Relaxed point defects in SrLaInS3Se (Pnma)

Each is one defect in a periodic cell, named by the atoms that it adds and removes. Nearby atoms may have rearranged, and its site needn't be the most stable one. Unless it was free, the lattice is the bulk crystal's, which may come from another functional.

In in place of one La atom (In13La11S36Se12Sr12, charge -1, atomic moments summing to 0.6 μB), loosely relaxed in r2SCAN+rVV10:
84
Lattice="11.5768 0 0 0 12.2832 0 0 0 14.667" pbc="T T T"
Se 1.657 3.071 0.117
Se 1.662 7.161 0.127
Se 1.659 11.26 0.118
S 5.052 3.063 1.327
S 5.046 7.166 1.335
S 5.051 11.266 1.329
La 7.065 1.023 1.485
La 7.051 5.117 1.491
La 7.054 9.215 1.492
In 10.924 3.078 1.672
In 10.941 7.165 1.684
In 10.927 11.254 1.672
Sr 3.069 1.023 2.41
Sr 3.079 5.1 2.372
Sr 3.082 9.228 2.373
S 8.597 3.078 2.803
S 8.605 7.165 2.809
S 8.6 11.253 2.803
S 0.1 1.024 3.074
S 0.122 5.114 3.083
S 0.122 9.217 3.083
S 5.939 1.022 4.253
S 5.883 5.105 4.253
S 5.881 9.22 4.251
S 2.793 7.164 4.544
S 2.805 3.018 4.584
S 2.805 11.314 4.587
Sr 8.898 1.024 5.004
Sr 8.863 5.116 5.016
Sr 8.863 9.213 5.016
In 1.105 1.026 5.711
In 5.132 3.042 5.682
In 5.122 7.162 5.656
In 5.134 11.284 5.681
La 1.271 5.06 5.875
La 1.272 9.269 5.874
S 10.833 3.062 5.976
S 10.863 7.165 5.996
S 10.835 11.267 5.974
Se 7.474 3.13 7.2
Se 7.438 7.166 7.206
Se 7.476 11.201 7.201
Se 4.266 1.02 7.518
Se 4.127 5.13 7.48
Se 4.128 9.196 7.48
S 0.776 1.022 8.482
S 0.721 5.117 8.673
S 0.724 9.211 8.673
La 10.317 3.052 8.769
La 10.294 7.165 8.791
La 10.32 11.274 8.768
In 6.437 1.021 9.041
In 6.446 5.115 9.019
In 6.446 9.216 9.019
Sr 2.722 3.048 9.606
Sr 2.718 7.166 9.64
Sr 2.72 11.28 9.607
S 8.757 1.02 10.133
S 8.777 5.113 10.147
S 8.777 9.215 10.148
S 5.682 7.167 10.434
S 5.688 3.094 10.458
S 5.687 11.234 10.46
S 11.462 3.055 11.555
S 11.455 7.165 11.577
S 11.462 11.275 11.555
S 2.97 1.022 11.83
S 2.968 5.115 11.832
S 2.968 9.215 11.834
Sr 8.49 3.072 12.326
Sr 8.489 7.165 12.331
Sr 8.488 11.258 12.327
In 0.647 1.023 12.978
In 0.646 5.108 12.967
In 0.645 9.222 12.967
La 4.493 3.07 13.184
La 4.492 7.165 13.189
La 4.494 11.259 13.187
S 6.5 1.024 13.347
S 6.503 5.123 13.359
S 6.503 9.206 13.361
Se 9.901 1.025 14.515
Se 9.914 5.116 14.535
Se 9.915 9.217 14.533
